Relaxed crystal structures

Mn4FeB5 (Pnma), relaxed in r2SCAN:
{"group": "Pnma", "cell": {"a": 5.484, "b": 14.735, "c": 4.091}, "sites": [["Fe", "4c", 0.1733, 0.25, 0.1229], ["Mn", "8d", 0.1756, 0.0506, 0.1222], ["Mn", "8d", 0.1747, 0.6509, 0.1208], ["B", "4c", 0.0334, 0.25, 0.6149], ["B", "8d", 0.0347, 0.0497, 0.6168], ["B", "8d", 0.0348, 0.6498, 0.6157]]}
